Relaxed structures from a DFT study of CH3NCH2 adsorbed on Si-terminated hexagonal MoSi2(10-11)

They can include metastable forms and reference structures, such as a clean host or a free molecule. Learned potentials proposed many of the starting structures, and made any amorphous part.

A slab (C2H5Mo18NSi42), relaxed in rev-vdW-DF2 with the first 27 atoms held:
68
Lattice="10.3614 0 0 -1.1248 10.3002 0 0 0 22.5" pbc="T T F"
Si 4.466 0.665 6
Si 9.451 2.389 6.018
Si 7.545 4.098 6
Si 2.169 5.822 6.018
Si 0.262 7.532 6
Si 5.248 9.255 6.018
Si 1.502 1.751 6.596
Si 4.58 5.184 6.596
Si 7.659 8.617 6.596
Si 7.383 1.099 7.139
Mo 5.476 2.832 7.148
Si 0.1 4.532 7.139
Mo 8.555 6.265 7.148
Si 3.179 7.965 7.139
Mo 1.273 9.699 7.148
Mo 9.818 0.487 7.717
Mo 2.536 3.92 7.717
Mo 5.614 7.354 7.717
Si 3.408 1.566 8.296
Mo 8.417 3.292 8.287
Si 6.487 4.999 8.296
Mo 1.134 6.726 8.287
Si -0.796 8.433 8.296
Mo 4.213 10.159 8.287
Si 0.491 2.657 8.839
Si 3.57 6.09 8.839
Si 6.649 9.524 8.839
Si 1.386 0.367 9.379
Si 6.363 2.103 9.425
Si 4.472 3.804 9.363
Si 9.433 5.545 9.433
Si 7.546 7.24 9.376
Si 2.149 8.971 9.422
Si 1.497 4.898 10.044
Si 8.767 1.473 10.077
Si 4.563 8.355 10.068
Mo 2.338 2.554 10.481
Mo 5.428 5.995 10.477
Mo 8.504 9.413 10.501
Si 4.277 0.84 10.586
Si 7.359 4.287 10.576
Si 0.06 7.668 10.667
Mo 2.53 7.069 11.122
Mo 6.706 0.212 11.182
Mo 9.784 3.628 11.165
Mo 5.248 3.066 11.603
Mo 8.293 6.467 11.647
Mo 1.067 9.92 11.621
Si 0.298 1.285 11.825
Si 3.361 4.718 11.824
Si 6.44 8.159 11.801
Si 7.661 2.463 12.229
Si 3.473 9.263 12.217
Si 0.446 5.745 12.272
Si 8.736 0.065 12.821
Si 3.234 1.74 12.831
Si 1.491 3.423 12.832
Si 6.247 5.136 12.824
Si 4.57 6.886 12.812
Si -0.885 8.925 12.934
N 9.112 7.258 13.664
C -0.011 6.477 13.984
H 0.753 7.093 14.492
H -0.287 5.641 14.646
H 7.327 7.889 14.643
C 8.236 7.317 14.863
H 7.948 6.294 15.144
H 8.775 7.794 15.7

A slab (C2H5Mo18NSi42), relaxed in rev-vdW-DF2 with the first 27 atoms held:
68
Lattice="10.3614 0 0 -1.1248 10.3002 0 0 0 22.5" pbc="T T F"
Si 4.466 0.665 6
Si 9.451 2.389 6.018
Si 7.545 4.098 6
Si 2.169 5.822 6.018
Si 0.262 7.532 6
Si 5.248 9.255 6.018
Si 1.502 1.751 6.596
Si 4.58 5.184 6.596
Si 7.659 8.617 6.596
Si 7.383 1.099 7.139
Mo 5.476 2.832 7.148
Si 0.1 4.532 7.139
Mo 8.555 6.265 7.148
Si 3.179 7.965 7.139
Mo 1.273 9.699 7.148
Mo 9.818 0.487 7.717
Mo 2.536 3.92 7.717
Mo 5.614 7.354 7.717
Si 3.408 1.566 8.296
Mo 8.417 3.292 8.287
Si 6.487 4.999 8.296
Mo 1.134 6.726 8.287
Si -0.796 8.433 8.296
Mo 4.213 10.159 8.287
Si 0.491 2.657 8.839
Si 3.57 6.09 8.839
Si 6.649 9.524 8.839
Si 1.384 0.374 9.373
Si 6.351 2.084 9.428
Si 4.469 3.808 9.38
Si 9.452 5.539 9.419
Si 7.549 7.234 9.373
Si 2.16 8.985 9.419
Si 8.764 1.473 10.086
Si 1.487 4.903 10.059
Si 4.559 8.347 10.076
Mo 2.333 2.553 10.48
Si 7.37 4.25 10.517
Mo 8.499 9.422 10.476
Si 4.281 0.835 10.593
Mo 5.423 5.975 10.587
Si 0.068 7.713 10.573
Mo 2.459 7.071 11.135
Mo 6.714 0.16 11.228
Mo 9.787 3.619 11.168
Mo 5.262 3.033 11.609
Mo 8.359 6.458 11.608
Mo 1.06 9.92 11.604
Si 0.316 1.275 11.83
Si 3.337 4.664 11.806
Si 6.546 8.153 11.78
Si 7.645 2.472 12.246
Si 0.4 5.845 12.208
Si 3.421 9.273 12.263
Si 4.384 6.948 12.699
Si 8.807 0.01 12.841
Si 3.215 1.733 12.825
Si 6.536 5.03 12.814
Si 9.402 8.579 12.82
Si 1.483 3.44 12.851
N 4.654 6.442 14.314
C 5.789 5.559 14.532
H 5.462 4.632 15.044
H 6.565 6.042 15.157
H 3.028 7.47 15.159
C 3.846 6.803 15.468
H 3.406 5.9 15.928
H 4.457 7.32 16.229

A slab (C2H5Mo18NSi42), relaxed in rev-vdW-DF2 with the first 27 atoms held:
68
Lattice="10.3614 0 0 -1.1248 10.3002 0 0 0 22.5" pbc="T T F"
Si 4.466 0.665 6
Si 9.451 2.389 6.018
Si 7.545 4.098 6
Si 2.169 5.822 6.018
Si 0.262 7.532 6
Si 5.248 9.255 6.018
Si 1.502 1.751 6.596
Si 4.58 5.184 6.596
Si 7.659 8.617 6.596
Si 7.383 1.099 7.139
Mo 5.476 2.832 7.148
Si 0.1 4.532 7.139
Mo 8.555 6.265 7.148
Si 3.179 7.965 7.139
Mo 1.273 9.699 7.148
Mo 9.818 0.487 7.717
Mo 2.536 3.92 7.717
Mo 5.614 7.354 7.717
Si 3.408 1.566 8.296
Mo 8.417 3.292 8.287
Si 6.487 4.999 8.296
Mo 1.134 6.726 8.287
Si -0.796 8.433 8.296
Mo 4.213 10.159 8.287
Si 0.491 2.657 8.839
Si 3.57 6.09 8.839
Si 6.649 9.524 8.839
Si 4.475 3.806 9.342
Si 1.387 0.365 9.369
Si 6.363 2.09 9.416
Si 9.437 5.557 9.423
Si 7.543 7.233 9.407
Si 2.158 8.955 9.43
Si 1.481 4.917 10.045
Si 8.764 1.485 10.108
Si 4.574 8.356 10.103
Mo 2.334 2.556 10.48
Mo 5.448 5.982 10.494
Mo 8.486 9.419 10.487
Si 4.258 0.815 10.561
Si 7.342 4.238 10.582
Si 0.058 7.69 10.612
Mo 9.822 3.642 11.071
Mo 6.701 0.215 11.217
Mo 2.517 7.056 11.173
Mo 5.2 3.023 11.553
Mo 1.041 9.917 11.606
Mo 8.382 6.436 11.67
Si 3.316 4.688 11.792
Si 0.309 1.299 11.853
Si 6.489 8.139 11.853
Si 0.438 5.794 12.225
Si 7.592 2.536 12.346
Si 3.441 9.313 12.25
Si 8.784 0.06 12.834
Si 3.207 1.701 12.823
Si 1.47 3.444 12.834
Si 4.544 6.931 12.833
Si 9.366 8.621 12.836
Si 5.782 4.954 12.907
N 7.48 5.111 13.606
C 7.994 3.719 13.87
H 9.073 3.771 14.087
H 7.167 6.904 14.702
H 7.481 3.315 14.767
C 7.607 5.91 14.852
H 8.671 6.031 15.104
H 7.096 5.406 15.693

A slab (C2H5Mo18NSi42), relaxed in rev-vdW-DF2 with the first 27 atoms held:
68
Lattice="10.3614 0 0 -1.1248 10.3002 0 0 0 22.5" pbc="T T F"
Si 4.466 0.665 6
Si 9.451 2.389 6.018
Si 7.545 4.098 6
Si 2.169 5.822 6.018
Si 0.262 7.532 6
Si 5.248 9.255 6.018
Si 1.502 1.751 6.596
Si 4.58 5.184 6.596
Si 7.659 8.617 6.596
Si 7.383 1.099 7.139
Mo 5.476 2.832 7.148
Si 0.1 4.532 7.139
Mo 8.555 6.265 7.148
Si 3.179 7.965 7.139
Mo 1.273 9.699 7.148
Mo 9.818 0.487 7.717
Mo 2.536 3.92 7.717
Mo 5.614 7.354 7.717
Si 3.408 1.566 8.296
Mo 8.417 3.292 8.287
Si 6.487 4.999 8.296
Mo 1.134 6.726 8.287
Si -0.796 8.433 8.296
Mo 4.213 10.159 8.287
Si 0.491 2.657 8.839
Si 3.57 6.09 8.839
Si 6.649 9.524 8.839
Si 1.393 0.36 9.355
Si 6.356 2.114 9.399
Si 4.467 3.809 9.37
Si 9.436 5.552 9.433
Si 7.543 7.248 9.378
Si 2.154 8.948 9.434
Si 8.767 1.487 10.06
Si 1.477 4.91 10.068
Si 4.573 8.361 10.184
Mo 2.345 2.541 10.469
Mo 5.413 6.002 10.496
Mo 8.518 9.441 10.455
Si 4.274 0.798 10.614
Si 7.35 4.283 10.576
Si 0.077 7.707 10.594
Mo 6.741 0.24 11.103
Mo 9.781 3.641 11.162
Mo 2.532 7.019 11.242
Mo 5.268 3.018 11.594
Mo 8.303 6.508 11.626
Mo 1.019 9.928 11.587
Si 0.317 1.299 11.796
Si 3.332 4.599 11.778
Si 6.478 8.207 11.967
Si 7.68 2.417 12.204
Si 0.369 5.849 12.241
Si 3.308 9.238 12.294
Si 8.788 0.085 12.771
Si 3.19 1.706 12.817
Si 6.274 5.081 12.821
Si 9.371 8.609 12.823
Si 1.454 3.419 12.851
Si 4.449 6.599 12.916
N 5.392 8.102 13.643
C 4.396 9.184 13.869
H 4.891 10.137 14.116
H 6.925 7.081 14.709
H 3.753 8.891 14.722
C 6.159 7.845 14.887
H 6.65 8.778 15.204
H 5.473 7.5 15.677

A slab (C2H5Mo18NSi42), relaxed in rev-vdW-DF2 with the first 27 atoms held:
68
Lattice="10.3614 0 0 -1.1248 10.3002 0 0 0 22.5" pbc="T T F"
Si 4.466 0.665 6
Si 9.451 2.389 6.018
Si 7.545 4.098 6
Si 2.169 5.822 6.018
Si 0.262 7.532 6
Si 5.248 9.255 6.018
Si 1.502 1.751 6.596
Si 4.58 5.184 6.596
Si 7.659 8.617 6.596
Si 7.383 1.099 7.139
Mo 5.476 2.832 7.148
Si 0.1 4.532 7.139
Mo 8.555 6.265 7.148
Si 3.179 7.965 7.139
Mo 1.273 9.699 7.148
Mo 9.818 0.487 7.717
Mo 2.536 3.92 7.717
Mo 5.614 7.354 7.717
Si 3.408 1.566 8.296
Mo 8.417 3.292 8.287
Si 6.487 4.999 8.296
Mo 1.134 6.726 8.287
Si -0.796 8.433 8.296
Mo 4.213 10.159 8.287
Si 0.491 2.657 8.839
Si 3.57 6.09 8.839
Si 6.649 9.524 8.839
Si 1.399 0.368 9.362
Si 6.351 2.097 9.436
Si 4.467 3.806 9.358
Si 9.431 5.547 9.415
Si 7.547 7.241 9.369
Si 2.164 8.973 9.431
Si 8.747 1.483 10.129
Si 1.476 4.915 10.066
Si 4.568 8.346 10.083
Mo 2.347 2.561 10.463
Mo 5.429 5.986 10.47
Mo 8.509 9.428 10.474
Si 4.291 0.842 10.591
Si 7.35 4.231 10.627
Si 0.065 7.718 10.605
Mo 9.807 3.632 11.134
Mo 6.741 0.161 11.231
Mo 2.501 7.063 11.179
Mo 5.222 3.07 11.581
Mo 8.343 6.47 11.605
Mo 1.049 9.925 11.624
Si 0.362 1.319 11.725
Si 3.368 4.713 11.799
Si 6.455 8.084 11.818
Si 0.385 5.841 12.213
Si 3.457 9.292 12.251
Si 7.514 2.382 12.357
Si 3.234 1.736 12.829
Si 1.465 3.423 12.808
Si 6.283 5.143 12.816
Si 4.528 6.833 12.827
Si 9.329 8.584 12.866
Si 7.529 10.165 12.943
C 8.212 2.288 14.146
N 8.908 1.014 14.231
H 8.9 3.131 14.345
H 7.378 2.345 14.873
H 0.281 1.568 15.313
C 9.801 0.854 15.37
H 9.086 10.135 15.386
H 9.249 1.04 16.308
